Relaxed structures: Cs2GeAs2

In Cs2GeAs2, one As atom in 12 was replaced by S, Se or Te. All runs used one cell of 30 atoms, in which the atoms and the lattice relaxed.

Cs2GeAs2 (Ibam), relaxed in HSE06:
{"group": "Ibam", "cell": {"a": 7.723, "b": 14.679, "c": 6.651}, "sites": [["As", "8j", 0.1575, 0.4073, 0], ["Cs", "8j", 0.1717, 0.1438, 0], ["Ge", "4b", 0, 0.5, 0.25]]}

S substituting for As in Cs2GeAs2 (Ibam), 1 in 12, spin-polarized, relaxed in HSE06:
30
Lattice="-3.9033 7.2866 -3.3024 -3.8636 -7.3496 -3.4875 -7.5539 0.1897 13.3392" pbc="T T T"
Ge -7.819 -0.173 -5.298
Cs -5.225 -1.937 -3.501
S -6.242 1.511 -2.955
Ge -7.58 0.149 -1.707
Cs -6.162 -5.137 -0.169
Cs -2.612 -2.277 -0.099
As -6.418 -1.259 -0.058
As -1.354 1.245 -0.099
As -8.863 1.461 -0.062
Cs -5.06 2.268 0.138
As -4.98 6.103 0.141
Ge -7.64 0.097 1.607
Cs -8.957 -5.162 3.135
Cs -5.051 -1.956 3.316
As -8.851 -1.285 3.257
As -6.452 1.46 3.303
Cs -10.23 2.162 3.266
Cs -6.308 5.314 3.424
Ge -7.665 0.082 4.943
As -10.28 -5.906 6.442
Cs -10.174 -2.078 6.537
As -6.44 -1.274 6.606
As -8.902 1.422 6.609
Cs -9.003 5.26 6.619
Cs -12.915 2.139 6.683
Ge -7.657 0.086 8.268
As -8.869 -1.272 9.933
As -10.383 5.919 9.897
Cs -10.217 2.188 9.967
Ge -7.64 0.102 11.583

S substituting for As in Cs2GeAs2 (Ibam), 1 in 12, spin-polarized, relaxed in PBEsol:
30
Lattice="-3.7843 7.2188 -3.2775 -3.7299 -7.1999 -3.2991 -7.5045 0.0482 13.1421" pbc="T T T"
Ge -7.57 -0.04 -4.943
Cs -5.047 -2.038 -3.318
S -6.245 1.314 -3.292
Ge -7.527 -0.033 -1.644
Cs -2.477 -2.244 -0.068
Cs -6.181 -5.132 -0.009
As -6.238 -1.346 -0.003
As -8.689 1.432 -0.027
As -1.253 1.382 0.019
Cs -5.009 2.125 -0.004
As -5.053 5.798 0.018
Ge -7.469 0.056 1.628
Cs -8.732 -5.074 3.28
Cs -4.992 -2.018 3.311
As -8.727 -1.303 3.267
As -6.242 1.42 3.281
Cs -9.977 2.137 3.284
Cs -6.287 5.135 3.385
Ge -7.495 0.061 4.923
Cs -9.989 -2.014 6.546
As -10.022 -5.753 6.567
As -13.795 -1.309 6.556
As -6.294 -1.321 6.582
As -8.725 1.448 6.563
Cs -12.56 2.161 6.561
Cs -8.828 5.205 6.577
Ge -7.516 0.07 8.218
Cs -10.056 2.106 9.846
As -8.765 -1.293 9.869
Ge -7.519 0.075 11.51

S substituting for As in Cs2GeAs2 (Ibam), 1 in 12, spin-polarized, relaxed in r2SCAN:
30
Lattice="-3.8901 7.278 -3.2546 -3.8249 -7.3664 -3.5236 -7.5022 0.28 13.3145" pbc="T T T"
Ge -7.769 -0.197 -5.281
Cs -5.18 -1.983 -3.486
S -6.201 1.486 -2.986
Ge -7.545 0.142 -1.711
Cs -6.138 -5.119 -0.228
Cs -2.623 -2.287 -0.088
As -6.371 -1.248 -0.054
As -1.348 1.252 -0.102
As -8.812 1.484 -0.076
Cs -5.012 2.302 0.11
As -4.992 6.104 0.184
Ge -7.59 0.125 1.603
Cs -8.85 -5.106 3.079
Cs -4.99 -1.933 3.31
As -8.801 -1.247 3.26
As -6.394 1.501 3.287
Cs -10.186 2.217 3.257
Cs -6.31 5.332 3.471
Ge -7.607 0.13 4.935
As -10.177 -5.848 6.387
Cs -10.132 -2.035 6.545
As -6.38 -1.223 6.601
As -8.84 1.484 6.594
Cs -12.798 2.218 6.679
Cs -8.916 5.31 6.662
Ge -7.594 0.15 8.256
As -8.807 -1.205 9.925
Cs -10.177 2.26 9.934
As -10.313 5.991 9.937
Ge -7.579 0.183 11.567

Se substituting for As in Cs2GeAs2 (Ibam), 1 in 12, spin-polarized, relaxed in HSE06:
30
Lattice="-3.8241 7.3681 -3.386 -3.8296 -7.3126 -3.2574 -7.8298 -0.1201 13.4869" pbc="T T T"
Ge -7.616 0.115 -5.025
Se -6.219 1.599 -3.644
Cs -5.149 -1.972 -3.283
Ge -7.745 -0.177 -1.449
Cs -2.505 -2.119 -0.055
As -4.961 5.977 -0.107
As -1.236 1.412 -0.001
Cs -5.287 2.018 -0.04
Cs -6.311 -5.318 0.14
As -6.61 -1.602 0.209
As -9.049 1.196 0.154
Ge -7.758 -0.109 1.81
As -6.497 1.243 3.437
Cs -9.033 -5.283 3.513
Cs -5.189 -2.194 3.484
As -8.992 -1.427 3.494
Cs -10.263 2.057 3.457
Cs -6.508 5.045 3.511
Ge -7.751 -0.061 5.129
Cs -12.884 2.172 6.629
Cs -10.335 -2.111 6.811
As -6.584 -1.425 6.82
As -14.232 -1.328 6.798
As -8.951 1.35 6.762
Cs -9.135 5.222 6.764
As -10.428 -5.975 6.861
Ge -7.798 -0.021 8.457
As -9.05 -1.352 10.122
Cs -10.351 2.117 10.101
Ge -7.824 -0.017 11.794

Se substituting for As in Cs2GeAs2 (Ibam), 1 in 12, spin-polarized, relaxed in PBEsol:
30
Lattice="-3.7525 7.2268 -3.3031 -3.7718 -7.2342 -3.2971 -7.5367 -0.0155 13.2146" pbc="T T T"
Ge -7.573 -0.057 -4.988
Cs -5.068 -2.056 -3.326
Se -6.169 1.433 -3.316
Ge -7.563 -0.09 -1.602
Cs -2.507 -2.154 -0.094
Cs -6.204 -5.186 0.018
As -6.294 -1.422 0.034
As -8.755 1.342 0.023
As -1.25 1.385 -0.002
Cs -5.05 2.091 0.04
As -4.993 5.803 -0.006
Ge -7.506 -0.017 1.668
Cs -8.798 -5.168 3.318
Cs -5.002 -2.088 3.342
As -8.747 -1.383 3.316
As -6.271 1.347 3.315
Cs -10.001 2.07 3.318
Cs -6.278 5.083 3.419
Ge -7.519 -0.008 4.961
As -10.088 -5.845 6.607
Cs -10.023 -2.073 6.597
As -13.838 -1.382 6.578
As -6.323 -1.384 6.626
As -8.744 1.384 6.596
Cs -12.587 2.098 6.554
Cs -8.83 5.151 6.608
Ge -7.543 0.013 8.259
As -8.789 -1.346 9.907
Cs -10.053 2.092 9.893
Ge -7.548 0.023 11.553

Se substituting for As in Cs2GeAs2 (Ibam), 1 in 12, spin-polarized, relaxed in r2SCAN:
30
Lattice="-3.8079 7.3709 -3.3793 -3.8012 -7.3124 -3.2583 -7.7683 -0.1069 13.4572" pbc="T T T"
Ge -7.585 0.106 -5.019
Se -6.185 1.597 -3.619
Cs -5.096 -1.984 -3.285
Ge -7.699 -0.171 -1.46
Cs -2.529 -2.13 -0.058
As -4.958 5.964 -0.1
As -1.238 1.418 0
Cs -5.224 2.047 -0.036
Cs -6.285 -5.304 0.136
As -8.994 1.212 0.146
As -6.547 -1.59 0.192
Ge -7.699 -0.099 1.796
As -6.432 1.253 3.421
Cs -10.217 2.084 3.441
Cs -8.942 -5.251 3.491
Cs -5.117 -2.205 3.476
As -8.936 -1.419 3.477
Cs -6.491 5.041 3.49
Ge -7.694 -0.051 5.111
Cs -12.771 2.201 6.617
As -8.897 1.363 6.743
Cs -9.049 5.218 6.746
As -10.335 -5.961 6.834
Cs -10.285 -2.119 6.791
As -6.526 -1.419 6.8
As -14.129 -1.316 6.777
Ge -7.74 -0.01 8.435
As -8.995 -1.342 10.1
Cs -10.3 2.147 10.084
Ge -7.764 -0.004 11.767

Te substituting for As in Cs2GeAs2 (Ibam), 1 in 12, spin-polarized, relaxed in HSE06:
30
Lattice="-3.8032 7.3559 -3.3669 -3.9334 -7.4036 -3.3224 -7.7979 -0.1082 13.4487" pbc="T T T"
Ge -7.766 -0.067 -5.089
Te -6.283 1.586 -3.415
Cs -5.248 -2.141 -3.347
Ge -7.813 -0.19 -1.552
Cs -2.624 -2.005 -0.109
As -5.002 5.95 -0.052
As -1.22 1.402 -0.025
Cs -6.431 -5.361 0.079
As -6.592 -1.55 0.098
As -9.057 1.177 0.093
Cs -5.26 2.05 0.128
Ge -7.778 -0.145 1.746
Cs -9.154 -5.401 3.417
Cs -5.201 -2.244 3.413
As -8.99 -1.493 3.428
As -6.531 1.213 3.395
Cs -10.28 2.005 3.388
Cs -6.434 5.099 3.498
Ge -7.765 -0.116 5.074
Cs -12.94 2.054 6.556
As -10.491 -6.11 6.733
Cs -10.338 -2.173 6.75
As -14.298 -1.456 6.703
As -8.974 1.281 6.711
Cs -9.093 5.156 6.731
As -6.573 -1.466 6.761
Ge -7.787 -0.07 8.404
As -9.023 -1.4 10.075
Cs -10.278 2.121 10.062
Ge -7.792 -0.045 11.736

Te substituting for As in Cs2GeAs2 (Ibam), 1 in 12, spin-polarized, relaxed in PBEsol:
30
Lattice="-3.7173 7.2397 -3.3302 -3.8417 -7.2932 -3.3036 -7.5833 -0.0897 13.2957" pbc="T T T"
Ge -7.602 -0.089 -5.051
Cs -5.11 -2.117 -3.341
Te -6.135 1.566 -3.309
Ge -7.63 -0.169 -1.567
Cs -2.584 -1.972 -0.123
As -1.227 1.416 -0.031
As -4.932 5.818 -0.035
Cs -6.297 -5.274 0.054
As -6.38 -1.522 0.056
As -8.848 1.225 0.068
Cs -5.095 2.051 0.156
Ge -7.574 -0.124 1.705
As -6.326 1.242 3.347
Cs -10.042 1.977 3.338
Cs -8.915 -5.306 3.352
Cs -5.039 -2.198 3.358
As -8.788 -1.498 3.364
Cs -6.275 5.035 3.455
Ge -7.563 -0.109 5.002
Cs -12.621 2.017 6.502
As -10.178 -5.982 6.632
As -13.914 -1.477 6.6
As -8.781 1.296 6.627
Cs -8.842 5.077 6.642
Cs -10.08 -2.147 6.655
As -6.366 -1.476 6.672
Ge -7.581 -0.066 8.301
Cs -10.002 2.101 9.941
As -8.825 -1.407 9.957
Ge -7.582 -0.034 11.599

Te substituting for As in Cs2GeAs2 (Ibam), 1 in 12, spin-polarized, relaxed in r2SCAN:
30
Lattice="-3.7733 7.3493 -3.3619 -3.9184 -7.4091 -3.3261 -7.7373 -0.1087 13.4282" pbc="T T T"
Ge -7.727 -0.08 -5.094
Cs -5.183 -2.149 -3.355
Te -6.247 1.596 -3.377
Ge -7.773 -0.198 -1.557
Cs -2.643 -1.996 -0.108
As -1.222 1.413 -0.032
As -4.977 5.938 -0.045
Cs -6.427 -5.354 0.069
As -6.539 -1.552 0.081
As -9.008 1.173 0.087
Cs -5.188 2.067 0.149
Ge -7.726 -0.154 1.737
Cs -9.082 -5.393 3.393
Cs -5.13 -2.272 3.398
As -8.937 -1.512 3.415
As -6.476 1.205 3.386
Cs -10.245 2.003 3.377
Cs -6.405 5.079 3.481
Ge -7.711 -0.13 5.061
Cs -12.832 2.054 6.553
As -10.409 -6.119 6.707
Cs -10.286 -2.205 6.737
As -14.197 -1.473 6.68
As -6.512 -1.48 6.745
As -8.925 1.269 6.696
Cs -8.989 5.129 6.717
Ge -7.729 -0.08 8.387
Cs -10.207 2.145 10.043
As -8.969 -1.408 10.058
Ge -7.732 -0.044 11.714
